Relaxed structures from a DFT study of H in place of N at the 180° domain wall on (10-10) in wurtzite AlN

They can include metastable forms and reference structures, such as a clean host or a free molecule. Learned potentials proposed many of the starting structures, and made any amorphous part.

The defect with the wall at one place (Al108HN107, charge +2), relaxed in r2SCAN+rVV10:
216
Lattice="9.9454 0 0 0 9.3111 0 -0.0006 1.5534 24.2525" pbc="T T T"
N 2.725 2.243 0.943
Al 4.645 2.243 0.945
N 7.698 2.243 0.942
Al 9.618 2.243 0.944
N 2.725 5.346 0.942
Al 4.645 5.346 0.944
N 7.698 5.346 0.941
Al 9.618 5.346 0.944
N 2.725 8.45 0.943
Al 4.645 8.45 0.945
N 7.698 8.45 0.942
Al 9.618 8.45 0.944
N 0.257 0.691 1.813
Al 2.144 0.691 1.801
N 5.23 0.691 1.813
Al 7.117 0.691 1.8
N 0.257 3.795 1.814
Al 2.144 3.795 1.801
N 5.23 3.794 1.813
Al 7.117 3.795 1.8
N 0.257 6.898 1.814
Al 2.144 6.898 1.801
N 5.23 6.898 1.813
Al 7.117 6.898 1.8
N 2.738 0.691 3.606
Al 4.633 0.691 3.599
N 7.711 0.691 3.605
Al 9.606 0.691 3.6
N 2.738 3.795 3.606
Al 4.633 3.795 3.599
N 7.712 3.795 3.604
Al 9.606 3.795 3.6
N 2.738 6.898 3.606
Al 4.633 6.898 3.599
N 7.712 6.898 3.604
Al 9.606 6.898 3.6
N 0.253 2.243 4.501
Al 2.151 2.243 4.486
N 5.225 2.243 4.498
Al 7.123 2.244 4.483
N 0.253 5.346 4.502
Al 2.151 5.346 4.488
N 5.226 5.346 4.498
Al 7.124 5.346 4.485
N 5.225 8.45 4.498
Al 7.123 8.449 4.483
N 0.253 8.45 4.501
Al 2.151 8.45 4.486
N 2.737 2.243 6.296
Al 4.634 2.244 6.274
N 7.711 2.244 6.293
Al 9.607 2.243 6.276
N 2.737 5.347 6.298
Al 4.634 5.347 6.273
N 7.713 5.347 6.295
Al 9.609 5.347 6.277
Al 4.634 8.449 6.274
N 7.711 8.449 6.293
N 2.737 8.451 6.296
Al 9.607 8.451 6.276
N 0.252 0.691 7.193
Al 2.149 0.691 7.17
N 5.222 0.691 7.185
Al 7.117 0.691 7.158
N 0.252 3.792 7.193
Al 2.15 3.793 7.173
N 5.224 3.796 7.185
Al 7.12 3.796 7.167
N 0.252 6.901 7.193
Al 2.15 6.9 7.173
N 5.224 6.897 7.185
Al 7.12 6.897 7.166
N 2.731 0.691 8.989
Al 4.627 0.691 8.952
N 7.708 0.691 8.975
Al 9.597 0.691 8.954
N 2.728 3.789 8.99
Al 4.627 3.804 8.952
N 7.714 3.795 8.985
Al 9.608 3.806 8.957
N 2.728 6.905 8.991
Al 4.627 6.889 8.952
N 7.714 6.899 8.985
Al 9.608 6.888 8.957
Al 7.108 2.242 9.827
Al 7.108 8.452 9.827
N 0.243 2.228 9.897
Al 2.148 2.235 9.869
N 5.226 2.245 9.857
N 0.247 5.347 9.886
Al 2.145 5.347 9.863
N 5.215 5.347 9.879
Al 7.112 5.347 9.858
N 5.226 8.449 9.858
N 0.243 8.466 9.897
Al 2.148 8.459 9.869
Al 4.656 2.329 11.614
Al 9.527 2.359 11.6
Al 9.527 8.335 11.6
Al 4.656 8.365 11.614
N 7.677 2.223 11.674
N 2.756 2.257 11.669
N 2.728 5.347 11.675
Al 4.619 5.347 11.667
N 7.723 5.347 11.665
Al 9.604 5.347 11.668
N 2.756 8.438 11.669
N 7.677 8.471 11.674
N 0.231 3.777 12.548
Al 2.162 3.794 12.544
N 5.219 3.81 12.545
Al 7.123 3.815 12.548
N 0.231 6.918 12.548
Al 2.162 6.9 12.544
N 5.219 6.884 12.545
Al 7.123 6.88 12.548
Al 7.043 10.003 12.532
H 0.005 10.003 12.563
Al 2.867 10.003 12.625
N 5.007 10.003 12.57
Al 0.335 3.803 14.436
N 2.247 3.797 14.412
Al 5.309 3.802 14.434
N 7.23 3.795 14.411
Al 0.335 6.892 14.436
N 2.247 6.898 14.412
Al 5.309 6.893 14.434
N 7.23 6.9 14.411
N 2.26 10.003 14.366
N 7.198 10.003 14.381
Al 0.412 10.003 14.536
Al 5.306 10.003 14.485
N 4.715 2.248 15.291
Al 7.796 2.243 15.279
N 9.696 2.231 15.262
Al 2.837 2.274 15.307
Al 2.836 5.347 15.292
N 4.721 5.347 15.286
Al 7.804 5.347 15.294
N 9.692 5.347 15.284
Al 2.837 8.421 15.307
N 4.715 8.447 15.291
Al 7.796 8.452 15.279
N 9.696 8.463 15.262
Al 0.34 2.247 17.111
N 2.232 2.24 17.069
Al 5.321 2.247 17.107
N 7.217 2.241 17.061
Al 0.347 5.348 17.097
N 2.24 5.348 17.072
Al 5.317 5.348 17.099
N 7.21 5.348 17.072
Al 0.34 8.448 17.111
Al 5.321 8.448 17.107
N 2.232 8.455 17.069
N 7.216 8.454 17.061
Al 2.827 3.798 17.986
N 4.724 3.795 17.97
Al 7.796 3.797 17.98
N 9.695 3.796 17.963
Al 2.827 6.897 17.986
N 4.724 6.9 17.97
Al 7.796 6.898 17.98
N 9.695 6.899 17.963
Al 2.829 10.003 17.987
N 4.726 10.003 17.967
Al 7.797 10.003 17.982
N 9.696 10.003 17.964
Al 0.339 3.796 19.779
N 2.236 3.795 19.76
Al 5.313 3.796 19.78
N 7.21 3.795 19.758
Al 0.339 6.899 19.779
N 2.236 6.9 19.76
Al 5.313 6.899 19.78
N 7.21 6.901 19.758
Al 0.34 10.003 19.78
N 2.237 10.003 19.76
Al 5.313 10.003 19.781
N 7.211 10.003 19.758
Al 2.83 2.244 20.664
N 4.725 2.244 20.656
Al 7.802 2.244 20.662
N 9.697 2.244 20.654
Al 2.83 5.348 20.663
N 4.724 5.348 20.656
Al 7.801 5.348 20.66
N 9.696 5.348 20.653
Al 2.83 8.451 20.664
N 4.725 8.451 20.656
Al 7.802 8.451 20.662
N 9.697 8.451 20.654
N 2.233 2.244 22.447
N 7.206 2.244 22.446
N 2.233 5.348 22.446
N 7.206 5.348 22.445
N 2.233 8.451 22.447
N 7.206 8.451 22.445
Al 0.346 2.244 22.463
Al 5.319 2.244 22.464
Al 0.346 5.348 22.462
Al 5.319 5.348 22.464
Al 0.346 8.451 22.463
Al 5.319 8.451 22.464
Al 2.817 3.796 23.319
N 4.737 3.796 23.318
Al 7.79 3.796 23.318
N 9.71 3.796 23.317
Al 2.817 6.899 23.319
N 4.737 6.899 23.318
Al 7.79 6.899 23.317
N 9.71 6.899 23.317
Al 2.817 10.003 23.319
N 4.737 10.003 23.318
Al 7.79 10.003 23.318
N 9.71 10.003 23.317

The defect with the wall at one place (Al108HN107, charge +2), relaxed in r2SCAN+rVV10:
216
Lattice="9.9454 0 0 0 9.3111 0 -0.0006 1.5534 24.2525" pbc="T T T"
N 2.726 2.243 0.942
Al 4.646 2.243 0.946
N 7.699 2.243 0.942
Al 9.619 2.242 0.945
N 2.726 5.347 0.942
Al 4.646 5.347 0.946
N 7.699 5.346 0.942
Al 9.619 5.347 0.945
N 2.726 8.45 0.941
Al 4.646 8.45 0.945
N 7.699 8.45 0.942
Al 9.619 8.45 0.945
N 0.257 0.691 1.813
Al 2.144 0.691 1.8
N 5.23 0.691 1.814
Al 7.117 0.691 1.8
N 0.257 3.795 1.813
Al 2.144 3.795 1.799
N 5.23 3.795 1.813
Al 7.117 3.795 1.8
N 0.257 6.898 1.813
Al 2.144 6.898 1.8
N 5.23 6.899 1.813
Al 7.117 6.898 1.8
N 2.737 0.691 3.604
Al 4.631 0.691 3.599
N 7.71 0.691 3.605
Al 9.604 0.691 3.599
N 2.737 3.795 3.604
Al 4.631 3.795 3.599
N 7.71 3.795 3.604
Al 9.604 3.795 3.599
N 2.737 6.898 3.604
Al 4.631 6.899 3.599
N 7.71 6.898 3.604
Al 9.604 6.899 3.599
N 0.251 2.243 4.499
Al 2.149 2.243 4.484
N 5.223 2.243 4.498
Al 7.121 2.243 4.484
N 0.251 5.347 4.499
Al 2.149 5.347 4.484
N 5.224 5.347 4.497
Al 7.121 5.347 4.484
Al 7.121 8.45 4.484
N 0.251 8.451 4.499
Al 2.149 8.45 4.484
N 5.223 8.45 4.498
N 2.734 2.243 6.293
Al 4.631 2.244 6.274
N 7.707 2.244 6.293
Al 9.603 2.243 6.274
N 2.735 5.347 6.292
Al 4.631 5.347 6.272
N 7.709 5.347 6.294
Al 9.604 5.347 6.273
Al 4.631 8.45 6.274
N 7.707 8.45 6.293
N 2.734 8.45 6.293
Al 9.603 8.451 6.274
N 0.247 0.691 7.19
Al 2.145 0.691 7.164
N 5.218 0.691 7.186
Al 7.113 0.691 7.16
N 0.248 3.793 7.188
Al 2.146 3.795 7.166
N 5.22 3.796 7.185
Al 7.116 3.796 7.167
N 0.248 6.9 7.188
Al 2.146 6.898 7.166
N 5.22 6.897 7.185
Al 7.116 6.898 7.167
Al 9.599 3.807 8.95
Al 9.599 6.887 8.95
N 2.726 0.691 8.983
Al 4.624 0.691 8.953
N 7.701 0.691 8.977
Al 9.59 0.691 8.95
N 2.725 3.794 8.982
Al 4.623 3.803 8.952
N 7.707 3.795 8.984
N 2.725 6.9 8.982
Al 4.623 6.89 8.952
N 7.707 6.899 8.984
Al 7.102 2.242 9.836
Al 7.102 8.452 9.836
N 0.24 2.233 9.886
Al 2.143 2.242 9.85
N 5.217 2.246 9.861
N 0.241 5.347 9.882
Al 2.142 5.347 9.861
N 5.21 5.347 9.879
Al 7.108 5.347 9.862
N 5.217 8.447 9.861
N 0.24 8.461 9.886
Al 2.143 8.452 9.85
Al 4.663 2.304 11.627
Al 9.525 2.363 11.589
Al 9.525 8.331 11.589
Al 4.663 8.39 11.627
N 7.674 2.23 11.677
N 2.738 2.264 11.655
N 2.716 5.347 11.671
Al 4.618 5.347 11.659
N 7.709 5.347 11.669
Al 9.6 5.347 11.659
N 2.738 8.43 11.655
N 7.674 8.464 11.677
H 0.063 10.003 12.508
N 0.238 3.778 12.57
Al 2.14 3.801 12.566
N 5.216 3.807 12.569
Al 7.1 3.814 12.572
N 0.237 6.917 12.57
Al 2.14 6.893 12.566
N 5.216 6.887 12.569
Al 7.1 6.88 12.572
Al 2.691 10.003 12.56
N 5.101 10.003 12.567
Al 7.05 10.003 12.561
N 2.733 3.793 14.347
N 2.733 6.902 14.347
N 7.678 10.003 14.345
Al 4.62 3.804 14.376
N 7.708 3.797 14.352
Al 9.587 3.806 14.379
Al 4.62 6.89 14.376
N 7.708 6.897 14.352
Al 9.587 6.889 14.379
N 2.748 10.003 14.378
Al 4.654 10.003 14.447
Al 9.497 10.003 14.607
N 0.241 2.246 15.217
Al 2.164 2.255 15.238
N 5.206 2.257 15.24
Al 7.105 2.272 15.244
N 0.24 5.347 15.222
Al 2.161 5.347 15.235
N 5.206 5.347 15.23
Al 7.122 5.347 15.241
N 0.241 8.448 15.217
Al 2.164 8.439 15.238
N 5.206 8.438 15.24
Al 7.105 8.422 15.244
N 2.26 2.245 17.095
Al 5.313 2.248 17.14
N 7.236 2.243 17.097
Al 0.352 2.253 17.146
Al 0.342 5.348 17.122
N 2.26 5.347 17.096
Al 5.31 5.348 17.127
N 7.231 5.348 17.099
Al 0.352 8.442 17.146
N 2.26 8.45 17.095
Al 5.313 8.446 17.14
N 7.236 8.452 17.097
Al 2.842 3.8 17.981
N 4.727 3.797 17.978
Al 7.812 3.799 17.981
N 9.7 3.798 17.971
Al 2.842 6.895 17.981
N 4.727 6.897 17.978
Al 7.812 6.896 17.981
N 9.7 6.897 17.971
Al 2.842 10.003 17.98
N 4.727 10.003 17.974
Al 7.809 10.003 17.983
N 9.7 10.003 17.961
Al 0.351 3.798 19.787
N 2.245 3.796 19.761
Al 5.324 3.797 19.789
N 7.219 3.796 19.762
Al 0.351 6.897 19.787
N 2.245 6.899 19.761
Al 5.323 6.898 19.789
N 7.219 6.9 19.762
Al 0.35 10.003 19.787
N 2.245 10.003 19.758
Al 5.323 10.003 19.789
N 7.219 10.003 19.762
Al 2.836 2.244 20.662
N 4.731 2.244 20.658
Al 7.808 2.245 20.663
N 9.704 2.244 20.654
Al 2.836 5.348 20.663
N 4.731 5.348 20.66
Al 7.808 5.348 20.663
N 9.703 5.348 20.658
Al 2.836 8.451 20.662
N 4.731 8.451 20.658
Al 7.808 8.451 20.663
N 9.704 8.451 20.654
N 2.237 2.244 22.446
N 7.21 2.244 22.447
N 2.237 5.348 22.447
N 7.21 5.348 22.448
N 2.237 8.452 22.446
N 7.21 8.452 22.447
Al 0.35 2.244 22.465
Al 5.323 2.244 22.467
Al 0.351 5.348 22.467
Al 5.323 5.348 22.468
Al 0.35 8.452 22.465
Al 5.323 8.451 22.467
Al 2.821 3.796 23.319
N 4.74 3.796 23.32
Al 7.793 3.796 23.319
N 9.713 3.796 23.318
Al 2.821 6.9 23.319
N 4.74 6.9 23.32
Al 7.793 6.9 23.319
N 9.713 6.9 23.318
Al 2.821 10.003 23.318
N 4.74 10.003 23.319
Al 7.793 10.003 23.319
N 9.713 10.003 23.318
